Relaxed point defects in SiC (P63mc)

Each is one defect in a periodic cell, named by the atoms that it adds and removes. Nearby atoms may have rearranged, and its site needn't be the most stable one. Unless it was free, the lattice is the bulk crystal's, which may come from another functional.

Sn in place of one Si atom (C48Si47Sn, charge +2), loosely relaxed in r2SCAN:
96
Lattice="0 0 10.0762 9.233 5.3307 0 0 10.6613 0" pbc="T T T"
Si 3.076 5.282 0.012
Si 0 5.423 0.01
Si 1.579 7.907 0.002
Si 4.657 7.964 0.023
Si 6.158 10.607 0.012
Si 7.652 13.234 0.002
Si 4.574 13.291 0.023
Si 5.986 5.176 0.106
Si 3.218 10.519 0.097
Sn 9.218 15.7 0.191
C 1.522 2.665 1.88
C 3.083 5.317 1.89
C 6.168 5.323 1.917
C 1.542 7.991 1.89
C 4.622 7.985 1.897
C 7.709 7.996 1.878
C 6.146 10.647 1.889
C 3.059 10.655 1.914
C 9.232 10.686 1.889
C 4.608 13.316 1.897
C 7.687 13.32 1.891
C 9.23 15.972 2.186
Si 3.059 1.786 2.53
Si 1.528 4.452 2.521
Si 3.082 7.092 2.53
Si 6.169 7.117 2.529
Si 7.701 9.784 2.521
Si 6.145 12.422 2.53
Si 9.231 12.441 2.539
Si 4.592 4.422 2.555
Si 9.231 7.132 2.574
Si 1.566 9.731 2.613
Si 4.633 9.753 2.551
Si 7.66 15.061 2.616
C 3.067 1.777 4.418
C 4.621 4.439 4.438
C 1.536 4.459 4.403
C 3.085 7.096 4.413
C 6.163 7.107 4.417
C 9.231 7.121 4.439
C 4.607 9.769 4.436
C 7.694 9.79 4.402
C 6.144 12.426 4.414
C 9.231 12.456 4.42
C 1.569 9.749 4.456
C 7.66 15.078 4.458
Si 1.533 2.691 5.025
Si -0.001 5.349 5.03
Si 3.077 5.328 5.043
Si 1.554 7.978 5.048
Si 4.616 7.986 5.044
Si 7.697 8.023 5.024
Si -0.001 10.637 4.997
Si 6.153 10.658 5.043
Si 4.614 13.317 5.046
Si 7.675 13.308 5.049
Si 6.158 5.336 5.068
Si 3.073 10.667 5.065
C 0.001 10.604 6.843
C 1.53 2.707 6.887
C 3.092 5.324 6.932
C -0.001 5.367 6.913
C 1.559 7.977 6.918
C 4.613 7.993 6.935
C 7.7 8.041 6.886
C 6.138 10.655 6.932
C 4.618 13.325 6.937
C 7.672 13.307 6.919
C 6.187 5.351 6.977
C 3.046 10.681 6.97
Si 1.456 0.929 7.453
Si 3.073 3.546 7.544
Si 0.001 3.612 7.541
Si 7.784 6.263 7.452
Si -0.001 8.827 7.492
Si 3.072 8.885 7.545
Si 6.158 8.876 7.542
Si 6.16 14.215 7.546
Si 1.555 6.214 7.551
Si 4.628 6.217 7.553
Si 4.603 11.547 7.551
Si 7.677 11.542 7.552
C 0.88 1.233 9.203
C 8.386 6.582 9.191
C 3.066 3.512 9.447
C 0.007 3.751 9.443
C 1.595 6.196 9.446
C 6.169 8.838 9.444
C 7.636 11.518 9.448
C 9.23 13.906 9.35
C 4.645 6.196 9.458
C 3.083 8.851 9.45
C 4.577 11.523 9.457
C 6.148 14.176 9.452
Si 1.45 2.785 10.074
Si 7.796 8.116 10.073

Sn in place of one Si atom (C92Si91Sn), relaxed in r2SCAN:
184
Lattice="1.5388 7.996 10.0762 10.7718 7.996 0 -9.233 10.6613 0" pbc="T T T"
Si -3.087 5.336 -0.001
Si -0.001 5.328 0.004
Si 3.087 5.336 -0.001
Si 6.159 5.333 0.005
Si -4.62 7.997 0.004
Si -1.542 7.991 0.009
Si 1.539 7.99 0.009
Si 4.618 7.998 0.004
Si 7.695 7.994 0.002
Si -6.156 10.661 0.004
Si -3.08 10.658 0.009
Si -0.003 10.654 0.01
Si 3.073 10.657 0.007
Si -4.608 13.329 0.004
Si -1.539 13.321 0.009
Si 1.539 13.32 0.007
Si 4.616 13.323 0.006
Si -0.001 15.979 0.001
Si 3.08 15.981 0.002
C 1.703 2.759 1.824
C 9.067 10.755 1.823
C 1.539 18.464 1.823
C 0 5.326 1.894
C 3.102 5.358 1.889
C -4.625 8.001 1.892
C -1.542 7.993 1.896
C 1.54 7.993 1.897
C 4.622 8.004 1.892
C 7.7 7.996 1.893
C -6.161 10.664 1.894
C -3.081 10.656 1.896
C -0.004 10.655 1.897
C 3.065 10.657 1.895
C 6.12 10.664 1.888
C -4.58 13.329 1.892
C -1.533 13.314 1.895
C 1.54 13.316 1.894
C 4.616 13.316 1.893
C 7.671 13.355 1.889
C -3.07 15.995 1.892
C -0.012 15.955 1.89
C 3.09 15.957 1.891
Si -1.575 4.476 2.515
Si 1.575 4.476 2.516
Si -3.089 7.12 2.523
Si -0.001 7.105 2.524
Si 3.089 7.119 2.523
Si 6.158 7.109 2.523
Si -4.622 9.773 2.523
Si -1.542 9.769 2.525
Si 1.533 9.769 2.525
Si 4.601 9.776 2.522
Si 7.647 9.783 2.515
Sn 10.771 9.77 2.526
Si -3.063 12.432 2.523
Si 0.003 12.431 2.524
Si 3.076 12.432 2.524
Si 6.148 12.438 2.522
Si -6.109 12.45 2.518
Si -4.604 15.108 2.521
Si -1.543 15.086 2.523
Si 1.539 15.088 2.523
Si 4.621 15.087 2.522
Si -0.012 17.718 2.517
Si 3.089 17.719 2.518
C 1.541 4.436 4.416
C -0.002 7.104 4.418
C 3.079 7.106 4.418
C -4.621 9.771 4.416
C -1.541 9.77 4.418
C 1.537 9.77 4.419
C 4.615 9.772 4.417
C 7.695 9.773 4.414
C -6.158 12.439 4.417
C -3.077 12.435 4.417
C -0.001 12.434 4.419
C 3.076 12.435 4.418
C 6.154 12.437 4.417
C 9.228 12.432 4.414
C -4.613 15.102 4.415
C -1.539 15.101 4.417
C 1.538 15.098 4.419
C 4.615 15.101 4.416
C 7.691 15.103 4.418
C -3.078 17.768 4.418
C 0.003 17.765 4.418
C 3.072 17.766 4.418
C 1.538 20.431 4.619
Si -0.002 5.325 5.035
Si -1.541 7.993 5.041
Si 1.538 7.992 5.041
Si 4.617 7.995 5.042
Si -3.082 10.658 5.038
Si -0.002 10.658 5.043
Si 3.076 10.659 5.042
Si 6.155 10.66 5.04
Si -4.615 13.326 5.042
Si -1.539 13.325 5.04
Si 1.538 13.322 5.043
Si 4.615 13.326 5.039
Si 7.691 13.325 5.043
Si -6.151 15.989 5.04
Si -3.077 15.991 5.041
Si 0 15.987 5.044
Si 3.075 15.987 5.044
Si 6.152 15.991 5.042
Si -1.538 18.656 5.04
Si 4.613 18.655 5.04
Si 9.216 10.667 5.09
Si 1.537 18.635 5.092
Si 3.093 21.329 5.091
C 1.539 7.99 6.929
C -3.083 10.658 6.923
C -0.004 10.66 6.931
C 3.079 10.661 6.93
C 6.159 10.66 6.926
C -4.615 13.325 6.93
C -1.541 13.328 6.924
C 1.538 13.323 6.931
C 4.618 13.328 6.924
C 7.693 13.326 6.931
C 10.769 13.319 6.922
C -6.15 15.986 6.925
C -3.078 15.992 6.929
C -0.001 15.987 6.934
C 3.076 15.987 6.933
C 6.154 15.993 6.93
C 9.233 15.99 6.929
C -4.616 18.657 6.93
C -1.539 18.655 6.93
C 4.613 18.655 6.93
C 1.537 18.637 6.967
C -0.014 21.326 6.964
C 3.091 21.327 6.964
Si -1.551 11.553 7.548
Si 4.625 11.553 7.548
Si -7.694 16.866 7.547
Si -0.001 8.881 7.559
Si 3.078 8.882 7.561
Si 1.538 11.548 7.561
Si 7.689 11.553 7.576
Si -3.078 14.215 7.559
Si -0.002 14.21 7.561
Si 3.079 14.21 7.561
Si 6.156 14.217 7.559
Si 9.234 14.213 7.558
Si -4.617 16.881 7.56
Si -1.539 16.878 7.562
Si 1.538 16.867 7.579
Si 4.614 16.878 7.562
Si 7.694 16.88 7.559
Si -3.078 19.546 7.561
Si -0.004 19.54 7.575
Si 3.078 19.54 7.574
Si 6.152 19.543 7.559
Si 1.538 22.209 7.571
Si 4.625 22.211 7.575
C -1.564 11.561 9.429
C 4.639 11.561 9.429
C 3.078 24.847 9.428
C 3.077 8.884 9.457
C 1.538 11.547 9.457
C -3.084 14.218 9.453
C -0.002 14.212 9.456
C 3.079 14.211 9.456
C 6.161 14.22 9.453
C 9.237 14.213 9.453
C -4.619 16.88 9.455
C -1.54 16.878 9.457
C 1.538 16.87 9.468
C 4.614 16.877 9.457
C 7.694 16.881 9.453
C 10.773 16.879 9.456
C -3.077 19.546 9.457
C -0.003 19.54 9.465
C 3.075 19.539 9.464
C 6.146 19.544 9.453
C -1.536 22.214 9.464
C 1.538 22.202 9.46
C 4.62 22.205 9.462
Si -0.033 10.678 10.045
Si 3.109 10.678 10.046
Si 3.077 26.614 10.045
Si 7.683 18.658 10.075
